Relaxed structures from a DFT study of Os on Ru's site at the coherent twin boundary on (111) in Ru (Fm-3m)

They can include metastable forms and reference structures, such as a clean host or a free molecule. Learned potentials proposed many of the starting structures, and made any amorphous part.

A guest at one site (OsRu191), relaxed in r2SCAN:
192
Lattice="8.0305 -4.6364 0 0 9.2729 0 0 0 34.8831" pbc="T T T"
Ru 4.015 -2.318 0.041
Ru 6.693 -2.32 0.041
Os 0 0 0.041
Ru 2.675 0 0.041
Ru 5.354 0 0.041
Ru 1.337 2.317 0.041
Ru 4.015 2.318 0.041
Ru 6.693 2.32 0.041
Ru 0 4.636 0.041
Ru 2.677 4.636 0.041
Ru 5.356 4.636 0.041
Ru 1.337 6.956 0.041
Ru 5.351 -3.089 2.235
Ru 1.337 -0.772 2.231
Ru 4.016 -0.773 2.232
Ru 6.692 -0.772 2.232
Ru 0 1.544 2.231
Ru 2.68 1.547 2.235
Ru 5.353 1.545 2.232
Ru 1.339 3.865 2.232
Ru 4.014 3.863 2.232
Ru 6.693 3.864 2.231
Ru 0 6.178 2.235
Ru 2.678 6.181 2.232
Ru 6.692 -3.864 4.4
Ru 2.678 -1.546 4.401
Ru 5.355 -1.546 4.399
Ru 1.339 0.773 4.4
Ru 4.014 0.772 4.399
Ru 6.692 0.774 4.399
Ru 0 3.093 4.401
Ru 2.676 3.09 4.399
Ru 5.352 3.09 4.401
Ru 1.338 5.41 4.399
Ru 4.016 5.409 4.399
Ru 0 7.727 4.4
Ru 4.014 -2.318 6.624
Ru 6.692 -2.318 6.625
Ru 0 0 6.625
Ru 2.677 0 6.625
Ru 5.354 0 6.626
Ru 1.338 2.319 6.625
Ru 4.016 2.319 6.624
Ru 6.692 2.318 6.625
Ru 0 4.635 6.624
Ru 2.677 4.636 6.626
Ru 5.353 4.636 6.625
Ru 1.339 6.955 6.625
Ru 5.354 -3.091 8.763
Ru 1.338 -0.773 8.763
Ru 4.015 -0.773 8.762
Ru 6.692 -0.773 8.762
Ru 0 1.545 8.763
Ru 2.677 1.545 8.763
Ru 5.354 1.545 8.762
Ru 1.339 3.864 8.762
Ru 4.015 3.864 8.762
Ru 6.692 3.864 8.763
Ru 0 6.182 8.763
Ru 2.677 6.182 8.762
Ru 4.015 -2.318 10.9
Ru 6.692 -2.318 10.9
Ru 0 0 10.9
Ru 2.677 0 10.9
Ru 5.354 0 10.9
Ru 1.339 2.318 10.9
Ru 4.015 2.318 10.9
Ru 6.692 2.318 10.9
Ru 0 4.637 10.9
Ru 2.677 4.636 10.9
Ru 5.354 4.637 10.9
Ru 1.338 6.955 10.9
Ru 6.692 -3.864 13.126
Ru 2.677 -1.545 13.126
Ru 5.354 -1.545 13.126
Ru 1.338 0.773 13.126
Ru 4.015 0.773 13.126
Ru 6.692 0.773 13.126
Ru 0 3.091 13.126
Ru 2.677 3.091 13.126
Ru 5.354 3.091 13.126
Ru 1.338 5.409 13.126
Ru 4.015 5.409 13.126
Ru 0 7.727 13.126
Ru 5.354 -3.091 15.292
Ru 1.338 -0.773 15.292
Ru 4.015 -0.773 15.292
Ru 6.692 -0.773 15.292
Ru 0 1.546 15.292
Ru 2.677 1.545 15.292
Ru 5.354 1.545 15.292
Ru 1.338 3.864 15.292
Ru 4.015 3.864 15.292
Ru 6.692 3.864 15.292
Ru 0 6.182 15.292
Ru 2.677 6.182 15.292
Ru 4.015 -2.318 17.482
Ru 6.692 -2.318 17.482
Ru 0 0 17.482
Ru 2.677 0 17.482
Ru 5.354 0 17.482
Ru 1.338 2.318 17.482
Ru 4.015 2.318 17.482
Ru 6.692 2.318 17.482
Ru 0 4.636 17.482
Ru 2.677 4.636 17.482
Ru 5.354 4.636 17.482
Ru 1.338 6.955 17.482
Ru 6.692 -3.864 19.673
Ru 2.677 -1.545 19.673
Ru 5.354 -1.545 19.673
Ru 1.338 0.773 19.673
Ru 4.015 0.773 19.673
Ru 6.692 0.773 19.673
Ru 0 3.091 19.673
Ru 2.677 3.091 19.673
Ru 5.354 3.091 19.673
Ru 1.338 5.409 19.673
Ru 4.015 5.409 19.673
Ru 0 7.727 19.673
Ru 5.354 -3.091 21.839
Ru 1.338 -0.773 21.839
Ru 4.015 -0.773 21.839
Ru 6.692 -0.773 21.839
Ru 0 1.545 21.839
Ru 2.677 1.545 21.839
Ru 5.354 1.545 21.839
Ru 1.338 3.864 21.839
Ru 4.015 3.864 21.839
Ru 6.692 3.864 21.839
Ru 0 6.182 21.839
Ru 2.677 6.182 21.839
Ru 4.015 -2.318 24.065
Ru 6.692 -2.318 24.065
Ru 0 0 24.065
Ru 2.677 0 24.065
Ru 5.354 0 24.065
Ru 1.338 2.318 24.065
Ru 4.015 2.318 24.065
Ru 6.692 2.318 24.065
Ru 0 4.636 24.065
Ru 2.677 4.636 24.065
Ru 5.354 4.636 24.065
Ru 1.339 6.955 24.065
Ru 6.692 -3.864 26.202
Ru 2.677 -1.545 26.202
Ru 5.354 -1.545 26.203
Ru 1.338 0.773 26.202
Ru 4.015 0.773 26.203
Ru 6.692 0.773 26.203
Ru 0 3.091 26.202
Ru 2.677 3.091 26.203
Ru 5.354 3.091 26.202
Ru 1.339 5.409 26.203
Ru 4.015 5.409 26.203
Ru 0 7.727 26.202
Ru 4.016 -2.319 28.341
Ru 6.692 -2.318 28.34
Ru 0 0 28.34
Ru 2.677 0 28.34
Ru 5.354 0 28.338
Ru 1.339 2.318 28.34
Ru 4.014 2.318 28.341
Ru 6.692 2.318 28.34
Ru 0 4.638 28.341
Ru 2.677 4.636 28.338
Ru 5.353 4.637 28.34
Ru 1.338 6.954 28.34
Ru 5.352 -3.09 30.564
Ru 1.339 -0.773 30.565
Ru 4.014 -0.772 30.566
Ru 6.692 -0.774 30.566
Ru 0 1.546 30.565
Ru 2.678 1.546 30.564
Ru 5.355 1.546 30.566
Ru 1.338 3.863 30.566
Ru 4.016 3.864 30.566
Ru 6.692 3.864 30.565
Ru 0 6.18 30.564
Ru 2.676 6.182 30.566
Ru 6.693 -3.864 32.733
Ru 2.68 -1.547 32.729
Ru 5.353 -1.545 32.733
Ru 1.337 0.772 32.733
Ru 4.016 0.773 32.733
Ru 6.692 0.772 32.733
Ru 0 3.095 32.729
Ru 2.678 3.092 32.733
Ru 5.351 3.089 32.729
Ru 1.339 5.408 32.733
Ru 4.014 5.409 32.733
Ru 0 7.729 32.733
